Relaxed structures: P4132 Ta3Al2C(100) on Fm-3m TaN(100)

1 cell of Ta3Al2C(100) on 5 of TaN(100), with [001] along [01-3]; the film is strained by −1.5% and −1.5% in the plane and +1.3% along its normal. The learned potential PET-MAD placed the film on the substrate, for up to three pairs of terminations. DFT then relaxed up to 6 Å on each side of the interface, with the rest of the substrate held and the rest of the film rigid, and the same atoms of each slab alone.

The interface (14 Al, 7 C, 30 N and 51 Ta atoms), relaxed in r2SCAN+rVV10:
102
Lattice="3.1032 6.2063 0 -6.2063 3.1032 0 0 0 38.4" pbc="T T F"
N -3.381 3.003 6.831
N -0.277 3.003 6.831
N -3.381 6.106 6.831
N -0.277 6.106 6.831
N 2.826 6.106 6.831
Ta -1.831 1.448 7.193
Ta -4.934 4.551 7.193
Ta -1.831 4.551 7.193
Ta 1.272 4.551 7.193
Ta -1.831 7.654 7.193
Ta -3.341 3.025 9.118
Ta -0.238 3.025 9.118
Ta -3.341 6.128 9.118
Ta -0.238 6.128 9.118
Ta 2.865 6.128 9.118
N -1.789 1.476 9.369
N -4.892 4.58 9.369
N -1.789 4.58 9.369
N 1.314 4.58 9.369
N -1.789 7.683 9.369
N -3.404 3.011 11.373
N -0.301 3.011 11.373
N -3.404 6.114 11.373
N -0.301 6.114 11.373
N 2.802 6.114 11.373
Ta -1.844 1.462 11.584
Ta -4.947 4.565 11.584
Ta -1.844 4.565 11.584
Ta 1.259 4.565 11.584
Ta -1.844 7.668 11.584
Ta -0.27 2.976 13.604
Ta -3.383 3.2 13.589
Ta -3.377 5.939 13.589
Ta -0.119 6.111 13.597
Ta 2.679 6.121 13.616
N -1.825 7.662 13.694
N -1.906 1.618 13.8
N 1.332 4.397 13.792
N -1.66 4.605 13.838
N -5.064 4.52 13.886
N -3.318 2.9 15.786
N -0.269 3.003 15.814
N -0.369 6.104 15.839
N -3.369 6.224 15.831
N 2.983 6.151 15.83
Ta -1.774 1.301 15.926
Ta 1.266 4.739 15.921
Ta -1.772 7.713 15.882
Ta -1.96 4.524 16.008
Ta -4.786 4.584 16.09
N 1.161 4.439 17.948
N -1.784 1.613 17.983
N -1.657 4.644 18.036
N -1.778 7.595 17.97
Ta -3.383 3.046 18.084
Ta -3.46 6.1 18.107
Ta 2.687 6.123 18.116
N -5.109 4.594 18.229
Ta -0.269 3.068 18.744
Ta -0.063 6.105 18.695
Ta -2.202 4.716 20.121
Al -2.122 7.606 20.058
C -0.019 4.831 20.346
Ta -4.931 4.204 20.369
Al -2.829 2.097 20.8
Ta 1.82 5.892 21.004
Ta -0.241 3.154 21.659
Al -3.606 6.327 21.832
C 0.03 1.031 22.173
Ta -0.801 5.969 22.215
Al -2.837 3.965 22.684
Ta -2.052 8.51 22.809
Ta -1.766 1.298 23.417
Al 1.408 4.643 23.611
Ta -5.174 4.93 24.015
C -0.754 7.225 24.019
Al -0.923 3.862 24.418
Ta -2.596 6.205 24.581
Ta -3.59 2.824 25.236
Al 2.846 5.853 25.401
C -3.888 4.904 25.802
Ta 0.045 6.217 25.799
Al -1.037 1.986 26.198
Ta 1.302 3.644 26.365
Ta -2.071 4.634 26.987
Al -2.16 7.515 27.183
Ta -4.896 4.107 27.593
C 0.034 4.905 27.576
Al -2.924 2.1 27.987
Ta 1.852 5.97 28.156
Ta -0.286 3.101 28.763
Al -3.603 6.326 28.971
Ta -0.81 5.919 29.289
C -0.04 1.004 29.416
Al -2.823 3.958 29.801
Ta -2.012 8.503 29.929
Ta -1.935 1.314 30.565
Al 1.549 4.673 30.905
Ta -5.136 5.019 30.91
C -0.796 7.151 31.133
Al -0.902 3.775 31.57
Ta -2.447 6.136 31.568

The strained slab of P4132 Ta3Al2C(100) alone (14 Al, 7 C and 21 Ta atoms), relaxed in r2SCAN+rVV10:
42
Lattice="3.1032 6.2063 0 -6.2063 3.1032 0 0 0 25.6" pbc="T T F"
Ta -1.973 4.789 6.996
Al -2.107 7.607 6.997
C -0.049 5.003 7.439
Al -2.737 2.15 7.737
Ta -4.794 4.07 7.699
Ta 1.766 5.839 8.042
Ta -0.178 3.144 8.613
Al -3.555 6.316 8.781
C -0.017 1.022 9.181
Ta -0.788 5.963 9.277
Al -2.768 3.968 9.631
Ta -2.033 8.508 9.823
Ta -1.725 1.297 10.421
Al 1.449 4.633 10.6
Ta -5.127 4.94 10.981
C -0.71 7.265 11.025
Al -0.892 3.865 11.401
Ta -2.559 6.21 11.591
Ta -3.549 2.838 12.257
Al 2.877 5.865 12.402
C -3.858 4.916 12.802
Ta 0.075 6.229 12.799
Al -1.006 1.998 13.198
Ta 1.333 3.657 13.365
Ta -2.04 4.646 13.987
Al -2.129 7.528 14.184
Ta -4.866 4.119 14.593
C 0.064 4.918 14.576
Al -2.893 2.112 14.987
Ta 1.882 5.983 15.156
Ta -0.256 3.113 15.763
Al -3.573 6.338 15.971
Ta -0.78 5.932 16.29
C -0.01 1.017 16.416
Al -2.793 3.97 16.801
Ta -1.982 8.516 16.929
Ta -1.905 1.326 17.565
Al 1.58 4.685 17.906
Ta -5.106 5.031 17.911
C -0.766 7.163 18.133
Al -0.871 3.787 18.571
Ta -2.417 6.149 18.568

The interface (14 Al, 7 C, 30 N and 51 Ta atoms), relaxed in r2SCAN+rVV10:
102
Lattice="3.1032 6.2063 0 -6.2063 3.1032 0 0 0 38.4" pbc="T T F"
N -3.381 3.003 6.677
N -0.277 3.003 6.677
N -3.381 6.106 6.677
N -0.277 6.106 6.677
N 2.826 6.106 6.677
Ta -1.831 1.448 7.038
Ta -4.934 4.551 7.038
Ta -1.831 4.551 7.038
Ta 1.272 4.551 7.038
Ta -1.831 7.654 7.038
Ta -3.341 3.025 8.964
Ta -0.238 3.025 8.964
Ta -3.341 6.128 8.964
Ta -0.238 6.128 8.964
Ta 2.865 6.128 8.964
N -1.789 1.476 9.215
N -4.892 4.58 9.215
N -1.789 4.58 9.215
N 1.314 4.58 9.215
N -1.789 7.683 9.215
N -3.404 3.011 11.218
N -0.301 3.011 11.218
N -3.404 6.114 11.218
N -0.301 6.114 11.218
N 2.802 6.114 11.218
Ta -1.844 1.462 11.43
Ta -4.947 4.565 11.43
Ta -1.844 4.565 11.43
Ta 1.259 4.565 11.43
Ta -1.844 7.668 11.43
Ta -0.252 2.869 13.446
Ta -3.197 6.167 13.432
Ta -0.406 6.174 13.432
Ta 2.83 6.309 13.433
Ta -3.387 3.053 13.462
N -1.732 4.442 13.596
N 1.268 4.598 13.589
N -4.758 4.659 13.644
N -1.972 1.47 13.707
N -1.867 7.857 13.682
N 2.881 6.007 15.644
N -3.542 6.113 15.623
N -3.38 3.067 15.676
N -0.295 3.135 15.725
Ta -1.866 4.752 15.701
N -0.167 6.19 15.746
Ta -5.078 4.56 15.793
Ta 1.295 4.596 15.806
Ta -1.641 1.472 15.871
Ta -1.84 7.565 15.851
N -1.802 4.494 17.704
N 1.275 4.538 17.874
N -4.853 4.634 17.878
Ta -3.185 6.146 17.86
Ta 2.876 6.271 17.907
N -1.887 1.571 17.95
N -1.669 7.893 17.954
Ta -0.348 6.11 18.079
Ta -3.313 3.171 18.445
Ta -0.378 3.112 18.514
C -1.883 3.324 19.988
Ta 1.632 4.55 19.967
Al -1.746 7.633 20.054
Ta -1.932 1.191 20.209
Ta -0.947 4.981 20.825
Al 0.754 2.169 20.905
Ta -3.386 3.418 21.503
C 0.942 5.779 21.573
Al -3.154 6.249 21.937
Ta -3.16 9.131 22.034
Al -1.076 2.462 22.841
Ta -0.365 7.05 22.751
Ta 0.89 4.437 23.25
C -4.484 2.671 23.288
Al -1.904 4.809 23.659
Ta -4.774 4.738 23.841
Ta -2.673 7.561 24.5
Al 1.872 6.805 24.656
Ta -3.201 2.63 25.058
C 1.688 3.437 25.063
Al -0.467 6.02 25.461
Ta -0.389 3.154 25.628
Ta -3.212 5.265 26.282
Al -5.554 3.606 26.436
C -2.203 3.427 26.847
Ta 1.732 4.734 26.833
Al -1.676 7.466 27.252
Ta -1.912 1.346 27.406
Ta -0.916 4.726 28.048
Al 0.728 2.378 28.239
Ta -3.5 3.471 28.647
C 0.927 5.758 28.618
Al -3.117 6.238 29.058
Ta -3.182 9.138 29.133
Ta -0.355 7.078 29.835
Al -1.144 2.483 30.094
Ta 0.905 4.399 30.261
C -4.473 2.661 30.498
Ta -4.778 4.69 30.914
Al -1.852 4.965 30.943
Ta -2.753 7.596 31.456
Al 1.816 6.631 31.727

The strained slab of P4132 Ta3Al2C(100) alone (14 Al, 7 C and 21 Ta atoms), relaxed in r2SCAN+rVV10:
42
Lattice="3.1032 6.2063 0 -6.2063 3.1032 0 0 0 25.6" pbc="T T F"
C -2.111 3.325 6.887
Ta 1.805 4.646 6.954
Al -1.608 7.605 7.072
Ta -1.898 1.339 7.197
Ta -0.885 4.734 7.705
Al 0.787 2.339 7.948
C 0.969 5.785 8.422
Ta -3.372 3.502 8.563
Al -3.053 6.309 8.88
Ta -3.104 9.199 8.998
Ta -0.265 7.069 9.626
Al -1.023 2.518 9.808
Ta 0.965 4.492 10.209
C -4.429 2.687 10.255
Al -1.825 4.865 10.612
Ta -4.714 4.798 10.819
Ta -2.591 7.621 11.463
Al -1.16 0.647 11.603
Ta -3.12 2.694 12.01
C -4.439 6.597 12.021
Al -0.395 6.076 12.417
Ta -0.317 3.21 12.584
Ta -3.14 5.321 13.238
Al -5.481 3.661 13.392
C -2.131 3.483 13.803
Ta 1.804 4.79 13.789
Al -1.604 7.522 14.208
Ta -1.84 1.401 14.362
Ta -0.844 4.782 15.004
Al 0.8 2.433 15.195
Ta -3.428 3.526 15.604
C 0.999 5.814 15.574
Al -3.045 6.294 16.014
Ta -3.11 9.193 16.089
Ta -0.283 7.134 16.791
Al -1.072 2.539 17.05
Ta 0.977 4.454 17.217
C -4.4 2.717 17.455
Ta -4.706 4.745 17.87
Al -1.78 5.021 17.899
Ta -2.681 7.652 18.412
Al 1.888 6.686 18.683

The interface (14 Al, 7 C, 30 N and 51 Ta atoms), relaxed in r2SCAN+rVV10:
102
Lattice="3.1032 6.2063 0 -6.2063 3.1032 0 0 0 38.4" pbc="T T F"
N -3.381 3.003 6.788
N -0.277 3.003 6.788
N -3.381 6.106 6.788
N -0.277 6.106 6.788
N 2.826 6.106 6.788
Ta -1.831 1.448 7.149
Ta -4.934 4.551 7.149
Ta -1.831 4.551 7.149
Ta 1.272 4.551 7.149
Ta -1.831 7.654 7.149
Ta -3.341 3.025 9.074
Ta -0.238 3.025 9.074
Ta -3.341 6.128 9.074
Ta -0.238 6.128 9.074
Ta 2.865 6.128 9.074
N -1.789 1.476 9.325
N -4.892 4.58 9.325
N -1.789 4.58 9.325
N 1.314 4.58 9.325
N -1.789 7.683 9.325
N -3.404 3.011 11.329
N -0.301 3.011 11.329
N -3.404 6.114 11.329
N -0.301 6.114 11.329
N 2.802 6.114 11.329
Ta -1.844 1.462 11.54
Ta -4.947 4.565 11.54
Ta -1.844 4.565 11.54
Ta 1.259 4.565 11.54
Ta -1.844 7.668 11.54
Ta -0.296 2.95 13.521
Ta -3.369 5.931 13.539
Ta 2.649 6.094 13.541
Ta -3.336 3.162 13.557
Ta -0.115 6.113 13.562
N -1.842 7.656 13.651
N 1.303 4.371 13.775
N -5.068 4.459 13.758
N -1.656 4.598 13.79
N -1.88 1.574 13.861
N -3.402 2.865 15.734
N -0.254 2.98 15.815
N -0.376 6.109 15.775
N 2.926 6.13 15.777
N -3.461 6.18 15.79
Ta -1.854 7.55 15.824
Ta -4.805 4.57 15.904
Ta 1.238 4.782 15.888
Ta -1.905 4.514 15.959
Ta -1.823 1.375 16.067
Ta -3.309 3.082 17.925
N 1.332 4.418 17.942
N -1.798 7.658 17.926
N -5.005 4.534 17.978
Ta -3.242 5.963 18.014
Ta -0.345 3.085 18.068
N -1.621 4.712 18.133
Ta 2.668 6.134 18.073
N -1.911 1.515 18.319
Ta 0.065 5.945 18.814
Al -1.802 7.789 19.897
Ta -4.82 4.329 20.067
Ta -2.021 2.143 20.479
Al 0.39 3.826 20.72
C -3.011 3.985 21.174
Ta 2.3 5.852 21.178
Al -0.461 6.188 21.545
Ta -3.272 6.096 21.656
Ta -4.328 2.687 22.446
Al 0.209 1.973 22.515
Ta -1.764 3.955 22.925
C -3.076 7.92 22.939
Al -2.116 1.174 23.328
Ta 1.06 4.506 23.491
Ta -1.775 6.611 24.142
Al -4.116 4.966 24.305
C -0.745 4.781 24.715
Ta -3.029 9.183 24.731
Al -3.32 2.625 25.118
Ta -0.456 2.696 25.281
Ta 0.538 6.082 25.937
Al -4.007 6.845 26.104
C -0.725 0.888 26.504
Ta -2.035 4.822 26.502
Al -1.671 7.624 26.896
Ta -4.851 4.283 27.055
Ta -2.037 2.175 27.695
Al 0.326 3.838 27.877
C -3.072 4.026 28.271
Ta 2.32 5.806 28.282
Al -0.432 6.202 28.676
Ta -3.314 6.123 28.857
Ta -4.318 2.701 29.498
Al 0.213 1.963 29.64
Ta -1.714 4.017 29.957
C -3.087 7.901 30.055
Al -2.213 1.26 30.573
Ta 1.04 4.484 30.75
Ta -1.916 6.594 31.312
Al -4.053 4.824 31.454
C -0.769 4.941 31.601
Ta 3.065 6.181 31.561

The strained slab of P4132 Ta3Al2C(100) alone (14 Al, 7 C and 21 Ta atoms), relaxed in r2SCAN+rVV10:
42
Lattice="3.1032 6.2063 0 -6.2063 3.1032 0 0 0 25.6" pbc="T T F"
Al -1.851 7.624 6.892
Ta -4.955 4.06 7.185
Ta -2.079 2.073 7.706
Al 0.364 3.618 7.744
C -3.054 3.898 8.109
Ta 2.284 5.746 8.377
Al -0.514 6.048 8.539
Ta -3.376 5.918 8.803
Ta -4.362 2.622 9.521
Al 0.167 1.852 9.596
Ta -1.795 3.845 9.958
C -3.085 7.773 10.005
Al 0.932 7.257 10.403
Ta 1.018 4.369 10.578
Ta -1.811 6.498 11.231
Al -4.153 4.848 11.391
C -0.797 4.662 11.785
Ta -3.079 9.074 11.799
Al -3.363 2.509 12.205
Ta -0.505 2.585 12.359
Ta 0.495 5.969 13.018
Al -4.05 6.733 13.186
C -0.769 0.776 13.586
Ta -2.078 4.71 13.583
Al -1.714 7.511 13.978
Ta -4.894 4.171 14.137
Ta -2.08 2.063 14.776
Al 0.283 3.725 14.958
C -3.116 3.914 15.352
Ta 2.277 5.694 15.363
Al -0.475 6.09 15.758
Ta -3.357 6.011 15.938
Ta -4.362 2.589 16.579
Al 0.17 1.851 16.721
Ta -1.757 3.905 17.038
C -3.13 7.788 17.136
Al -2.256 1.147 17.654
Ta 0.997 4.372 17.832
Ta -1.959 6.482 18.393
Al -4.096 4.712 18.535
Ta 3.022 6.069 18.643
C -0.812 4.828 18.683
